Relaxed surfaces of SrMg15Ta8N24 (P1)

Miller indices refer to the conventional cell with roughly a = 7.9 Å, b = 10.1 Å, c = 7.9 Å, alpha = 90.0°, beta = 97.0°, gamma = 90.0°. A slab's termination, or an adsorbate's site, needn't be the most stable one. Unless it was free, the lattice is the bulk crystal's, which may come from another functional.

A (010) slab (30 Mg, 48 N, 2 Sr and 16 Ta atoms), relaxed in r2SCAN with the first 48 atoms held:
96
Lattice="7.9928 0 0 -0.9944 7.9295 0 0 0 34.2384" pbc="T T F"
Mg 1.988 5.28 12.718
Mg 3.286 0.59 12.776
Mg 6.481 1.315 12.797
Mg 6.783 4.559 12.777
N 4.607 2.221 12.938
N -0.051 2.843 12.945
N 0.145 6.18 12.895
N 3.432 6.773 12.902
N 5.905 7.848 14.34
N 2.418 4.125 14.413
N 1.944 0.872 14.463
Ta 1.06 2.675 14.485
Ta 4.213 3.291 14.484
N 5.512 4.793 14.525
Ta 4.479 6.51 14.47
Ta -0.225 7.21 14.453
N 4.267 2.335 16.103
N 0.129 3.013 16.102
N 0.143 6.288 16.101
N 3.51 6.858 16.104
Mg 3.143 0.564 16.235
Mg 6.826 4.65 16.242
Mg 1.978 5.261 16.228
Sr 6.391 1.256 16.316
Mg 1.107 2.619 17.922
Mg 4.189 3.284 17.928
N 2.388 4.28 18.048
N 5.723 4.723 18.03
Mg 4.503 6.428 17.953
Mg -0.224 7.188 17.966
N 2.178 0.823 18.077
N 6.893 0.029 18.31
Ta 3.25 0.589 19.641
N 4.66 1.985 19.624
N -0.241 2.772 19.631
Ta 6.755 4.514 19.629
Ta 6.522 1.195 19.73
Ta 2.015 5.217 19.661
N 0.152 5.931 19.657
N 3.236 6.773 19.675
N 2.206 0.809 21.22
N 2.379 4.158 21.202
N 5.703 4.753 21.206
N 6.873 0.222 21.318
Mg 1.038 2.534 21.371
Mg 4.24 3.227 21.365
Mg 4.556 6.504 21.376
Mg -0.258 7.207 21.364
N 6.844 0.213 7.906
N 2.152 0.827 7.909
Mg 1.162 2.561 7.933
Mg 4.19 3.409 7.934
N 2.347 4.179 7.888
N 5.647 4.789 7.912
Mg 4.661 6.526 7.931
Mg -0.299 7.377 7.934
Ta 3.245 0.604 9.425
Ta 6.49 1.272 9.422
N 4.628 2.038 9.428
N -0.254 2.824 9.426
Ta 6.741 4.572 9.427
Ta 1.996 5.229 9.409
N 0.134 6.002 9.422
N 3.246 6.783 9.424
N 6.853 0.276 11.013
N 2.202 0.833 11.014
N 2.356 4.206 10.985
N 5.699 4.802 11.019
Mg 1.031 2.563 11.165
Mg 4.225 3.278 11.168
Mg 4.545 6.546 11.158
Mg -0.273 7.253 11.157
Mg 3.313 0.551 22.959
Mg 6.792 4.508 22.965
Mg 1.998 5.208 22.958
Mg 6.49 1.285 23.062
N 0.139 6.139 23.108
N 3.455 6.727 23.131
N 4.614 2.194 23.152
N -0.023 2.807 23.159
N 1.99 0.803 24.658
Ta 1.041 2.579 24.731
N 2.435 4.018 24.693
N 5.533 4.75 24.727
Ta 4.519 6.486 24.698
Ta -0.225 7.171 24.672
N 5.91 7.873 24.677
Ta 4.27 3.201 24.751
Mg 3.358 0.523 26.15
Mg 6.992 4.522 26.156
Mg 1.999 5.375 26.202
N 4.482 2.174 26.309
N 0.024 2.828 26.291
N 0.15 6.185 26.254
N 3.491 6.784 26.279
Sr 6.502 1.003 26.923
